Relaxed crystal structures

PtZnSn (F-43m), relaxed in PBE:
{"group": "F-43m", "cell": {"a": 6.234}, "sites": [["Zn", "4a", 0, 0, 0], ["Pt", "4c", 0.25, 0.25, 0.25], ["Sn", "4b", 0.5, 0.5, 0.5]]}

PtZnAl (F-43m), relaxed in r2SCAN:
{"group": "F-43m", "cell": {"a": 5.895}, "sites": [["Zn", "4a", 0, 0, 0], ["Pt", "4c", 0.25, 0.25, 0.25], ["Al", "4b", 0.5, 0.5, 0.5]]}

CaPtSn (F-43m), relaxed in PBE:
{"group": "F-43m", "cell": {"a": 6.696}, "sites": [["Ca", "4a", 0, 0, 0], ["Pt", "4c", 0.25, 0.25, 0.25], ["Sn", "4b", 0.5, 0.5, 0.5]]}

PtZnGe (F-43m), relaxed in r2SCAN:
{"group": "F-43m", "cell": {"a": 5.917}, "sites": [["Zn", "4a", 0, 0, 0], ["Pt", "4c", 0.25, 0.25, 0.25], ["Ge", "4b", 0.5, 0.5, 0.5]]}

PtAlSi (Pnma), relaxed in r2SCAN:
{"group": "Pnma", "cell": {"a": 6.61, "b": 3.569, "c": 7.678}, "sites": [["Al", "4c", 0.0481, 0.25, 0.1493], ["Pt", "4c", 0.2597, 0.25, 0.864], ["Si", "4c", 0.1306, 0.25, 0.5673]]}

PtAlGe (F-43m), relaxed in r2SCAN:
{"group": "F-43m", "cell": {"a": 5.926}, "sites": [["Al", "4a", 0, 0, 0], ["Pt", "4c", 0.25, 0.25, 0.25], ["Ge", "4b", 0.5, 0.5, 0.5]]}

PtAlSi (F-43m), relaxed in PBE:
{"group": "F-43m", "cell": {"a": 5.843}, "sites": [["Al", "4a", 0, 0, 0], ["Pt", "4c", 0.25, 0.25, 0.25], ["Si", "4b", 0.5, 0.5, 0.5]]}
